Relaxed structures from a DFT study of these cases:
- bis(cyclopentadienyl)cobalt adsorbed on a full inhibitor layer of (dimethylamino)trimethylsilane (bound by SiMe3(NMe2) + H* → SiC3H9* + C2H7N; 0.7 per nm²) on methylated amorphous SiO2 (a model of SiOCH), with 2.8 Si-CH3 and 1.4 OH per nm²
- the reaction O-H* + CoCp2 → O-Co(C5H5)* + CpH (CoCp2 = bis(cyclopentadienyl)cobalt) at a full inhibitor layer of (dimethylamino)trimethylsilane (bound by SiMe3(NMe2) + H* → SiC3H9* + C2H7N; 0.7 per nm²) on methylated amorphous SiO2 (a model of SiOCH), with 2.8 Si-CH3 and 1.4 OH per nm²
- the reaction O-[C3H9Si]* + CoCp2 → O-Co(C5H5)* + [C3H9Si]C5H5 (CoCp2 = bis(cyclopentadienyl)cobalt) at a full inhibitor layer of (dimethylamino)trimethylsilane (bound by SiMe3(NMe2) + H* → SiC3H9* + C2H7N; 0.7 per nm²) on methylated amorphous SiO2 (a model of SiOCH), with 2.8 Si-CH3 and 1.4 OH per nm²

They can include metastable forms and reference structures, such as a clean host or a free molecule. Learned potentials proposed many of the starting structures, and made any amorphous part.

A slab (C17CoH38O56Si30, net moment 1 μB), relaxed in r2SCAN+rVV10 with the first 34 atoms held:
142
Lattice="12.0481 0 0 -0.1842 12.0409 0 0 0 30" pbc="T T F"
H 6.495 8.504 6
H 1.397 2.37 6.221
H 5.891 4.253 6.189
H 11.44 11.547 6.235
O 0.269 11.591 6.618
O 0.771 2.226 6.933
O 8.161 3.645 7.092
H 10.633 4.226 7.212
Si 6.606 3.958 7.436
Si 6.571 8.685 7.449
Si 0.771 0.764 7.654
O 7.192 10.182 7.744
H 2.94 4.14 7.884
Si 9.444 3.98 8.027
O 5.941 2.668 8.148
O 7.549 7.546 8.092
O 5.076 8.57 8.086
O 2.237 0.405 8.21
O 6.488 5.182 8.481
O 9.145 0.083 8.704
O 11.695 0.874 8.784
O 9.067 5.368 8.81
O 3.884 10.753 8.875
O 9.703 2.679 8.951
Si 7.654 6.183 8.968
Si 7.948 10.878 9.001
Si 3.326 0.06 9.346
Si 10.2 1.178 9.301
Si 4.285 9.267 9.312
O 8.806 9.659 9.647
O 2.968 8.441 9.835
O 6.863 11.426 10.101
O 5.329 9.28 10.562
O 2.308 11.819 10.685
Si 3.02 4.299 9.331
O 3.024 5.894 9.463
O 4.474 1.163 9.663
Si 5.37 2.513 9.671
O 4.385 3.743 9.991
O 1.804 3.608 10.155
O 7.299 6.47 10.512
Si 2.854 7.022 10.576
O 6.54 2.627 10.81
O 10.326 1.085 10.904
Si 9.198 9.48 11.213
O 1.409 6.785 11.278
O 11.731 3.254 11.545
O 10.675 10.032 11.477
O 4.134 7.034 11.585
Si 1.301 3.316 11.669
O 9.018 7.965 11.719
Si 7.09 11.467 11.716
Si 10.471 2.326 11.934
O 9.046 3.152 11.874
Si 7.672 7.089 11.949
Si 4.971 8.401 11.918
Si 7.582 2.412 12.039
Si 2.002 0.298 12.128
O 7.935 0.846 12.06
O 8.17 10.347 12.098
O 1.977 1.932 12.214
O 0.307 11.85 12.325
O 6.41 7.967 12.518
O 1.681 4.575 12.652
Si 1.151 6.122 12.741
O 5.862 11.273 12.749
Si 11.429 10.62 12.777
O 3.98 9.25 12.869
O 7.99 5.947 13.017
O 11.689 6.137 13.336
O 0.291 9.378 13.267
O 2.725 11.612 13.259
O 10.769 1.815 13.425
O 7.076 2.758 13.54
H 9.23 3.896 13.736
O 1.92 7.177 13.729
O 10.402 11.242 13.881
Si 3.355 10.28 13.954
Si 1.128 8.489 14.33
Si 5.961 11.255 14.416
Si 10.323 0.698 14.513
O 9.187 4.292 14.617
Si 8.49 5.773 14.561
H 7.03 9.111 14.728
H 8.263 10.366 14.731
O 8.771 1.002 14.827
O 6.22 0.735 14.939
Si 7.381 1.867 14.912
Si 11.274 6.503 14.906
O 9.689 6.837 14.911
O 2.268 9.492 14.88
O 4.52 10.726 14.953
C 7.256 10.125 15.061
H 2.21 1.186 15.177
O 0.038 7.875 15.356
H 1.522 2.782 15.486
H 6.23 5.457 15.454
H 11.486 4.186 15.673
C 7.107 6.046 15.723
H 6.813 7.098 15.7
O 11.179 0.849 15.846
H 3.027 6.576 15.773
C 1.816 1.842 15.957
C 11.777 5.162 16.059
H 0.808 5.183 16.235
H 7.228 10.139 16.154
C 7.252 2.781 16.496
H 6.353 3.398 16.536
H 2.642 2.052 16.641
C 3.661 6.526 16.645
H 8.119 3.405 16.695
H 1.107 10.764 16.713
H 7.372 5.814 16.755
Si 0.407 1.04 16.873
H 4.255 8.672 16.928
H 11.289 5.305 17.026
H 3.629 4.367 17.18
H 7.173 2.029 17.285
C 4.326 7.647 17.262
C 3.994 5.365 17.368
C 0.733 11.41 17.509
H 0.441 7.484 17.778
H 11.488 3.06 17.932
H -0.096 10.898 18.003
H 1.538 11.526 18.24
C 11.864 2.099 18.286
C 5.099 7.165 18.343
C 4.822 5.772 18.468
Co 3.037 6.773 18.626
C 1.023 7.275 18.663
H 11.057 1.602 18.83
H 0.624 2.293 18.995
H 0.752 5.086 18.994
H 5.7 7.757 19.016
H 1.873 9.296 19.132
H 5.219 5.116 19.23
C 1.176 6.028 19.304
C 1.795 8.252 19.391
C 2.11 6.215 20.371
C 2.42 7.608 20.477
H 2.473 5.44 21.03
H 3.089 8.058 21.193

A slab (C17CoH38O56Si30, net moment 1 μB), relaxed in r2SCAN+rVV10 with the first 34 atoms held:
142
Lattice="12.0481 0 0 -0.1842 12.0409 0 0 0 30" pbc="T T F"
H 6.495 8.504 6
H 1.397 2.37 6.221
H 5.891 4.253 6.189
H 11.44 11.547 6.235
O 0.269 11.591 6.618
O 0.771 2.226 6.933
O 8.161 3.645 7.092
H 10.633 4.226 7.212
Si 6.606 3.958 7.436
Si 6.571 8.685 7.449
Si 0.771 0.764 7.654
O 7.192 10.182 7.744
H 2.94 4.14 7.884
Si 9.444 3.98 8.027
O 5.941 2.668 8.148
O 7.549 7.546 8.092
O 5.076 8.57 8.086
O 2.237 0.405 8.21
O 6.488 5.182 8.481
O 9.145 0.083 8.704
O 11.695 0.874 8.784
O 9.067 5.368 8.81
O 3.884 10.753 8.875
O 9.703 2.679 8.951
Si 7.654 6.183 8.968
Si 7.948 10.878 9.001
Si 3.326 0.06 9.346
Si 10.2 1.178 9.301
Si 4.285 9.267 9.312
O 8.806 9.659 9.647
O 2.968 8.441 9.835
O 6.863 11.426 10.101
O 5.329 9.28 10.562
O 2.308 11.819 10.685
Si 3.021 4.297 9.33
O 3.022 5.892 9.466
O 4.473 1.163 9.662
Si 5.369 2.512 9.671
O 4.387 3.744 9.991
O 1.806 3.6 10.15
O 7.298 6.465 10.513
Si 2.853 7.023 10.576
O 6.533 2.618 10.816
O 10.326 1.087 10.902
Si 9.197 9.476 11.214
O 1.407 6.791 11.277
O 11.726 3.265 11.532
O 10.676 10.021 11.483
O 4.131 7.035 11.587
Si 1.297 3.316 11.664
O 9.015 7.962 11.718
Si 7.092 11.467 11.716
Si 10.464 2.34 11.918
O 9.037 3.159 11.856
Si 4.968 8.402 11.92
Si 7.582 2.408 12.04
Si 7.669 7.086 11.95
Si 1.998 0.295 12.13
O 7.942 0.843 12.065
O 8.168 10.344 12.097
O 1.962 1.929 12.215
O 0.307 11.835 12.325
O 6.407 7.963 12.518
O 1.684 4.576 12.642
Si 1.154 6.123 12.738
O 5.862 11.275 12.747
Si 11.425 10.612 12.785
O 3.978 9.252 12.872
O 7.993 5.95 13.024
O 11.693 6.134 13.334
O 0.272 9.368 13.298
O 2.722 11.615 13.265
O 10.753 1.831 13.407
O 7.089 2.75 13.546
O 1.924 7.176 13.728
H 9.229 3.891 13.751
O 10.391 11.249 13.876
Si 3.351 10.282 13.957
Si 1.129 8.479 14.346
Si 5.964 11.249 14.413
Si 10.34 0.711 14.5
O 9.177 4.287 14.63
Si 8.493 5.775 14.568
H 7.062 9.109 14.67
H 8.27 10.386 14.752
O 6.244 0.724 14.945
O 8.798 1.017 14.868
Si 7.395 1.866 14.923
Si 11.285 6.478 14.91
O 9.703 6.825 14.922
O 2.269 9.489 14.889
C 7.26 10.114 15.047
O 4.523 10.726 14.952
O 0.058 7.84 15.377
H 6.223 5.506 15.466
H 11.555 4.134 15.584
C 7.117 6.069 15.733
H 2.998 6.191 15.744
H 6.851 7.128 15.717
O 11.286 0.886 15.764
C 11.789 5.102 16.027
H 7.202 10.086 16.139
H 0.811 5.16 16.243
H 2.26 1.19 16.275
C 7.239 2.79 16.499
H 6.353 3.425 16.511
C 3.64 6.23 16.61
H 1.5 2.72 16.73
H 8.113 3.398 16.718
H 7.381 5.824 16.762
H 4.073 8.419 16.793
C 1.64 1.679 17.031
H 11.26 5.174 16.981
H 0.767 10.581 17.022
Si 0 0.819 17.22
C 4.209 7.418 17.177
H 7.122 2.045 17.291
H 3.71 4.122 17.319
C 4.015 5.152 17.434
H 11.155 10.518 17.621
C 0.047 11.072 17.682
H 0.408 7.342 17.82
H 2.198 1.674 17.972
H 10.795 2.738 18.132
C 5.049 7.046 18.27
H 9.998 1.221 18.549
C 10.971 1.708 18.452
C 4.88 5.66 18.471
Co 3.019 6.559 18.614
C 0.994 7.084 18.688
H 0.418 10.979 18.706
H 0.735 4.881 18.9
H 5.622 7.719 18.889
H 1.898 9.06 19.235
H 5.331 5.07 19.255
C 1.165 5.806 19.252
H 11.429 1.739 19.443
C 1.802 8.006 19.445
C 2.091 5.934 20.345
C 2.411 7.308 20.516
H 2.443 5.121 20.962
H 3.087 7.719 21.248

A slab (C17CoH38O56Si30, net moment 1 μB), relaxed in r2SCAN+rVV10 with the first 34 atoms held:
142
Lattice="12.0481 0 0 -0.1842 12.0409 0 0 0 30" pbc="T T F"
H 6.495 8.504 6
H 1.397 2.37 6.221
H 5.891 4.253 6.189
H 11.44 11.547 6.235
O 0.269 11.591 6.618
O 0.771 2.226 6.933
O 8.161 3.645 7.092
H 10.633 4.226 7.212
Si 6.606 3.958 7.436
Si 6.571 8.685 7.449
Si 0.771 0.764 7.654
O 7.192 10.182 7.744
H 2.94 4.14 7.884
Si 9.444 3.98 8.027
O 5.941 2.668 8.148
O 7.549 7.546 8.092
O 5.076 8.57 8.086
O 2.237 0.405 8.21
O 6.488 5.182 8.481
O 9.145 0.083 8.704
O 11.695 0.874 8.784
O 9.067 5.368 8.81
O 3.884 10.753 8.875
O 9.703 2.679 8.951
Si 7.654 6.183 8.968
Si 7.948 10.878 9.001
Si 3.326 0.06 9.346
Si 10.2 1.178 9.301
Si 4.285 9.267 9.312
O 8.806 9.659 9.647
O 2.968 8.441 9.835
O 6.863 11.426 10.101
O 5.329 9.28 10.562
O 2.308 11.819 10.685
Si 3.018 4.299 9.33
O 3.017 5.895 9.469
O 4.474 1.163 9.662
Si 5.369 2.514 9.671
O 4.385 3.745 9.991
O 1.802 3.602 10.148
O 7.303 6.466 10.515
Si 2.851 7.025 10.58
O 6.534 2.624 10.817
O 10.325 1.088 10.903
Si 9.201 9.478 11.212
O 1.406 6.794 11.286
O 11.728 3.264 11.538
O 10.68 10.026 11.472
O 4.133 7.035 11.588
Si 1.299 3.318 11.664
O 9.021 7.964 11.72
Si 7.094 11.467 11.716
Si 10.466 2.336 11.923
O 9.04 3.159 11.861
Si 4.971 8.403 11.92
Si 7.583 2.411 12.04
Si 7.674 7.088 11.953
Si 2.002 0.3 12.129
O 7.939 0.846 12.062
O 8.175 10.348 12.098
O 1.971 1.934 12.212
O 0.307 11.847 12.32
O 6.41 7.966 12.518
O 1.687 4.576 12.644
Si 1.155 6.121 12.747
Si 11.434 10.615 12.771
O 5.867 11.271 12.751
O 3.979 9.254 12.87
O 7.997 5.953 13.03
O 0.295 9.373 13.266
O 2.725 11.619 13.263
O 10.757 1.823 13.411
O 11.696 6.124 13.352
O 7.091 2.752 13.549
H 9.237 3.892 13.737
O 1.926 7.175 13.736
O 10.402 11.236 13.874
Si 3.353 10.287 13.954
Si 1.133 8.489 14.332
Si 5.967 11.249 14.418
Si 10.341 0.7 14.498
O 9.198 4.285 14.619
Si 8.499 5.766 14.572
H 7.028 9.099 14.727
H 8.266 10.352 14.739
O 6.239 0.727 14.945
O 8.792 0.994 14.852
Si 7.4 1.859 14.92
Si 11.289 6.489 14.924
O 9.702 6.82 14.937
O 2.266 9.5 14.884
O 4.522 10.73 14.953
C 7.256 10.112 15.063
O 0.04 7.877 15.356
H 6.233 5.455 15.454
H 11.504 4.18 15.747
C 7.113 6.034 15.734
H 6.825 7.088 15.723
O 11.278 0.888 15.775
H 3.147 6.69 15.803
C 11.825 5.165 16.086
H 0.865 5.176 16.192
H 7.22 10.122 16.156
C 7.271 2.774 16.505
H 6.38 3.399 16.543
H 1.762 11.543 16.608
H 8.145 3.387 16.706
C 3.764 6.73 16.688
H 4.397 8.884 16.733
H 7.374 5.788 16.763
H 11.131 10.013 16.809
H 1.987 1.249 16.864
H 11.4 5.343 17.078
C 1.576 0.31 17.245
C 4.442 7.903 17.184
Si 11.765 0.368 17.267
H 7.18 2.022 17.293
H 3.662 4.656 17.49
C 4.048 5.662 17.559
C 10.841 10.729 17.583
H 9.749 10.778 17.596
H 0.487 7.756 17.661
H 1.981 0.155 18.248
H 11.572 2.611 18.276
C 5.184 7.539 18.333
C 11.152 1.626 18.496
H 10.064 1.713 18.455
H 11.167 10.323 18.544
C 4.87 6.179 18.619
Co 3.104 7.231 18.616
C 1.071 7.708 18.567
H 1.917 9.784 18.683
H 5.782 8.196 18.944
C 1.84 8.798 19.116
H 0.838 5.599 19.246
C 1.248 6.586 19.4
H 11.429 1.363 19.519
H 5.231 5.612 19.465
C 2.466 8.353 20.301
C 2.174 6.96 20.428
H 3.131 8.924 20.931
H 2.545 6.308 21.205

A slab (C17CoH38O56Si30, net moment 1 μB), relaxed in r2SCAN+rVV10 with the first 34 atoms held:
142
Lattice="12.0481 0 0 -0.1842 12.0409 0 0 0 30" pbc="T T F"
H 6.495 8.504 6
H 1.397 2.37 6.221
H 5.891 4.253 6.189
H 11.44 11.547 6.235
O 0.269 11.591 6.618
O 0.771 2.226 6.933
O 8.161 3.645 7.092
H 10.633 4.226 7.212
Si 6.606 3.958 7.436
Si 6.571 8.685 7.449
Si 0.771 0.764 7.654
O 7.192 10.182 7.744
H 2.94 4.14 7.884
Si 9.444 3.98 8.027
O 5.941 2.668 8.148
O 7.549 7.546 8.092
O 5.076 8.57 8.086
O 2.237 0.405 8.21
O 6.488 5.182 8.481
O 9.145 0.083 8.704
O 11.695 0.874 8.784
O 9.067 5.368 8.81
O 3.884 10.753 8.875
O 9.703 2.679 8.951
Si 7.654 6.183 8.968
Si 7.948 10.878 9.001
Si 3.326 0.06 9.346
Si 10.2 1.178 9.301
Si 4.285 9.267 9.312
O 8.806 9.659 9.647
O 2.968 8.441 9.835
O 6.863 11.426 10.101
O 5.329 9.28 10.562
O 2.308 11.819 10.685
Si 3.023 4.284 9.321
O 3.055 5.882 9.443
O 4.475 1.159 9.664
Si 5.365 2.513 9.66
O 4.381 3.736 9.996
O 1.81 3.554 10.115
O 7.326 6.374 10.549
Si 2.866 7.011 10.548
O 6.549 2.653 10.762
O 10.357 1.102 10.904
O 1.402 6.75 11.2
Si 9.183 9.475 11.211
O 10.662 9.998 11.529
Si 1.331 3.282 11.641
O 11.762 3.269 11.558
O 4.126 7.038 11.584
O 9.011 7.944 11.629
O 9.063 3.2 11.74
Si 7.097 11.501 11.73
Si 10.464 2.377 11.909
Si 4.995 8.388 11.915
O 7.94 0.893 12.007
Si 7.621 2.472 11.959
Si 7.712 7.035 11.974
Si 1.969 0.258 12.123
O 8.158 10.354 12.099
O 1.961 1.89 12.218
O 0.283 11.795 12.339
O 6.427 7.926 12.497
O 1.803 4.547 12.575
Si 1.197 6.066 12.655
Si 11.389 10.595 12.837
O 5.909 11.338 12.833
O 4.059 9.235 12.93
O 8.123 6.068 13.191
O 2.668 11.529 13.236
O 11.748 5.972 13.262
O 10.701 1.866 13.416
O 7.107 2.868 13.443
O 0.177 9.343 13.436
O 1.926 7.158 13.627
H 10.06 8.352 13.948
O 10.372 11.279 13.912
Si 3.318 10.238 13.971
H 8.443 9.022 14.06
Si 1.092 8.368 14.358
Si 10.22 0.741 14.472
H 4.577 7.298 14.487
C 9.149 8.357 14.545
Si 5.848 11.446 14.497
O 8.638 0.967 14.693
H 4.998 4.673 14.726
Si 8.577 6.61 14.706
Si 7.353 1.979 14.805
O 6.074 0.975 14.919
Si 11.529 6.051 14.907
O 2.253 9.389 14.88
O 4.408 10.851 14.971
O 9.959 5.82 15.171
H 8.075 10.641 15.333
H 1.886 0.307 15.431
C 4.424 6.727 15.387
O 0.083 7.556 15.354
H 0.102 3.757 15.477
C 4.642 5.32 15.516
H 9.396 8.762 15.527
H 6.806 9.405 15.468
C 7.022 10.474 15.52
H 1.51 4.831 15.608
C 0.436 4.749 15.792
O 7.462 6.335 15.781
O 10.976 0.983 15.862
H 8.495 3.648 16.116
H 1.887 1.826 16.32
C 7.591 3.051 16.266
H 11.56 10.099 16.286
C 1.709 0.751 16.413
H 6.775 3.75 16.439
H 6.797 10.799 16.542
C 4.043 7.241 16.639
Co 5.962 6.357 16.793
H 0.276 4.835 16.87
C 4.386 4.952 16.856
H 3.825 8.273 16.866
Si 12.027 0.416 17.002
H 2.462 0.342 17.092
H 7.731 2.434 17.156
C 11.523 10.636 17.237
H 4.465 3.962 17.279
C 4.068 6.149 17.564
H 10.529 10.467 17.663
H 8.725 5.15 17.776
H 8.033 9.206 17.937
H 0.207 10.177 17.905
H 9.978 7.46 17.98
C 8.937 7.257 18.198
C 7.937 8.154 18.163
H 11.805 2.432 18.408
C 6.665 7.485 18.417
C 8.406 5.894 18.51
C 11.666 1.36 18.565
C 6.91 6.105 18.582
H 3.857 6.217 18.622
H 5.79 8.013 18.774
H 10.636 1.2 18.893
H 6.292 5.448 19.181
H 0.28 1.052 19.379
H 8.767 5.542 19.487

A slab (C12CoH32O56Si30, net moment 1 μB), relaxed in r2SCAN+rVV10 with the first 34 atoms held:
131
Lattice="12.0481 0 0 -0.1842 12.0409 0 0 0 30" pbc="T T F"
H 6.495 8.504 6
H 1.397 2.37 6.221
H 5.891 4.253 6.189
H 11.44 11.547 6.235
O 0.269 11.591 6.618
O 0.771 2.226 6.933
O 8.161 3.645 7.092
H 10.633 4.226 7.212
Si 6.606 3.958 7.436
Si 6.571 8.685 7.449
Si 0.771 0.764 7.654
O 7.192 10.182 7.744
H 2.94 4.14 7.884
Si 9.444 3.98 8.027
O 5.941 2.668 8.148
O 7.549 7.546 8.092
O 5.076 8.57 8.086
O 2.237 0.405 8.21
O 6.488 5.182 8.481
O 9.145 0.083 8.704
O 11.695 0.874 8.784
O 9.067 5.368 8.81
O 3.884 10.753 8.875
O 9.703 2.679 8.951
Si 7.654 6.183 8.968
Si 7.948 10.878 9.001
Si 3.326 0.06 9.346
Si 10.2 1.178 9.301
Si 4.285 9.267 9.312
O 8.806 9.659 9.647
O 2.968 8.441 9.835
O 6.863 11.426 10.101
O 5.329 9.28 10.562
O 2.308 11.819 10.685
Si 3.03 4.281 9.319
O 3.064 5.879 9.437
O 4.474 1.159 9.663
Si 5.366 2.51 9.659
O 4.388 3.738 10.001
O 1.819 3.541 10.106
O 7.323 6.385 10.541
Si 2.865 7.009 10.539
O 6.551 2.642 10.761
O 10.352 1.096 10.904
O 1.395 6.748 11.173
Si 9.175 9.48 11.217
O 11.767 3.259 11.536
O 10.645 10.022 11.545
Si 1.335 3.278 11.632
O 4.125 7.036 11.576
O 9.014 7.951 11.646
O 9.067 3.201 11.715
Si 7.088 11.503 11.731
Si 10.467 2.379 11.899
Si 4.997 8.383 11.919
O 7.937 0.892 12.033
Si 7.631 2.474 11.951
Si 7.716 7.032 11.968
Si 1.965 0.254 12.125
O 8.138 10.347 12.104
O 1.967 1.889 12.22
O 0.275 11.807 12.356
O 6.427 7.909 12.498
O 1.795 4.553 12.552
Si 1.183 6.071 12.631
O 5.889 11.35 12.821
O 4.071 9.225 12.944
Si 11.361 10.622 12.859
H 4.752 5.039 13.15
O 8.131 6.019 13.141
O 11.733 5.97 13.227
O 2.664 11.513 13.228
O 10.692 1.892 13.414
O 7.125 2.906 13.429
O 0.129 9.368 13.48
O 1.901 7.178 13.595
O 10.33 11.321 13.915
Si 3.316 10.226 13.976
H 9.966 8.344 14.113
H 8.304 8.901 14.141
C 4.518 5.036 14.203
Si 1.068 8.37 14.357
Si 10.215 0.787 14.493
Si 5.835 11.469 14.484
C 9.019 8.263 14.647
H 4.3 2.877 14.683
Si 8.546 6.48 14.692
O 8.643 1.069 14.761
Si 7.32 2.029 14.8
H 4.657 7.208 14.758
O 6.054 1.01 14.88
Si 11.528 6.023 14.877
O 2.246 9.375 14.874
C 4.282 3.907 15.006
O 4.403 10.866 14.967
O 9.964 5.757 15.138
C 4.468 6.189 15.058
H 8.088 10.667 15.216
H 1.953 0.541 15.277
O 0.068 7.529 15.337
H 0.079 3.727 15.416
H 1.515 4.768 15.494
H 6.803 9.488 15.532
C 7.05 10.549 15.5
C 0.449 4.71 15.723
Co 5.941 4.975 15.725
O 7.411 6.05 15.71
H 9.18 8.647 15.656
O 11.003 1.016 15.864
H 1.864 2.063 16.16
H 8.242 3.839 16.222
H 11.71 10.213 16.172
C 1.778 0.978 16.262
C 7.449 3.094 16.299
C 4.053 4.353 16.359
C 4.131 5.761 16.384
H 6.924 10.942 16.514
H 6.499 3.562 16.683
H 0.335 4.794 16.806
Si 0.109 0.508 16.935
H 2.586 0.633 16.913
H 7.694 2.446 17.147
C 11.791 10.708 17.142
H 3.858 3.709 17.205
H 4.029 6.397 17.249
H 0.593 10.268 17.668
H 10.885 10.463 17.702
H 11.885 2.482 18.395
C 11.823 1.4 18.533
H 10.827 1.167 18.914
H 0.5 1.119 19.301

A slab (C7H28O56Si30), relaxed in r2SCAN+rVV10 with the first 34 atoms held:
121
Lattice="12.0481 0 0 -0.1842 12.0409 0 0 0 27.5" pbc="T T F"
H 6.495 8.504 6
H 1.397 2.37 6.221
H 5.891 4.253 6.189
H 11.44 11.547 6.235
O 0.269 11.591 6.618
O 0.771 2.226 6.933
O 8.161 3.645 7.092
H 10.633 4.226 7.212
Si 6.606 3.958 7.436
Si 6.571 8.685 7.449
Si 0.771 0.764 7.654
O 7.192 10.182 7.743
H 2.94 4.14 7.884
Si 9.444 3.98 8.027
O 5.941 2.668 8.148
O 7.549 7.546 8.092
O 5.076 8.57 8.086
O 2.237 0.405 8.21
O 6.488 5.182 8.481
O 9.145 0.083 8.704
O 11.695 0.874 8.784
O 9.067 5.368 8.81
O 3.884 10.753 8.875
O 9.703 2.679 8.951
Si 7.654 6.183 8.968
Si 7.948 10.878 9
Si 3.326 0.06 9.347
Si 10.2 1.178 9.301
Si 4.285 9.267 9.312
O 8.806 9.659 9.647
O 2.968 8.441 9.835
O 6.863 11.426 10.101
O 5.329 9.28 10.562
O 2.308 11.819 10.685
Si 3.015 4.298 9.331
O 3.012 5.893 9.465
O 4.473 1.164 9.663
Si 5.367 2.515 9.669
O 4.383 3.745 9.99
O 1.803 3.601 10.154
O 7.306 6.466 10.515
Si 2.85 7.022 10.578
O 6.539 2.633 10.805
O 10.325 1.087 10.904
Si 9.2 9.487 11.215
O 1.409 6.787 11.289
O 11.73 3.255 11.547
O 10.674 10.042 11.488
O 4.137 7.03 11.579
Si 1.301 3.313 11.67
O 9.022 7.971 11.72
Si 7.089 11.469 11.715
Si 10.47 2.327 11.936
O 9.044 3.153 11.88
Si 7.678 7.093 11.95
Si 4.972 8.397 11.916
Si 7.577 2.415 12.036
Si 2.007 0.294 12.131
O 7.929 0.85 12.055
O 8.171 10.352 12.099
O 1.974 1.928 12.216
O 0.317 11.838 12.342
O 6.411 7.964 12.517
O 1.684 4.571 12.651
O 5.86 11.273 12.746
Si 1.157 6.119 12.753
Si 11.432 10.613 12.795
O 3.982 9.242 12.869
O 8.005 5.962 13.029
O 0.274 9.358 13.286
O 2.742 11.609 13.253
O 10.77 1.813 13.425
O 11.696 6.127 13.357
O 7.061 2.763 13.534
H 9.211 3.889 13.736
O 1.93 7.169 13.741
O 10.416 11.245 13.906
Si 3.358 10.274 13.954
Si 1.134 8.477 14.342
Si 5.958 11.255 14.412
Si 10.312 0.706 14.518
O 9.175 4.281 14.619
Si 8.501 5.771 14.57
H 7.066 9.128 14.685
H 8.273 10.405 14.747
O 8.751 0.999 14.798
O 6.204 0.738 14.933
Si 7.368 1.865 14.9
Si 11.295 6.488 14.933
O 2.266 9.496 14.876
O 9.705 6.812 14.954
O 4.526 10.715 14.952
C 7.265 10.136 15.052
H 2.228 0.948 15.221
H 1.543 2.558 15.444
H 6.236 5.438 15.429
O 0.059 7.858 15.38
C 7.094 6.046 15.717
H 6.793 7.095 15.67
H 11.39 4.185 15.782
O 11.119 0.898 15.875
C 1.827 1.64 15.964
H 0.864 5.058 16.068
C 11.822 5.142 16.07
H 7.216 10.12 16.143
C 7.253 2.765 16.494
H 2.644 1.883 16.648
H 6.335 3.349 16.561
H 0.487 10.522 16.581
H 8.106 3.411 16.679
H 7.352 5.821 16.753
Si 0.38 0.917 16.884
H 11.515 5.372 17.093
H 7.215 2.003 17.276
C 0.524 11.21 17.427
H 1.514 11.112 17.88
H 11.843 3.021 18.061
H 11.832 10.876 18.157
C 11.971 1.975 18.345
H 11.038 1.629 18.795
H 0.7 1.929 19.112
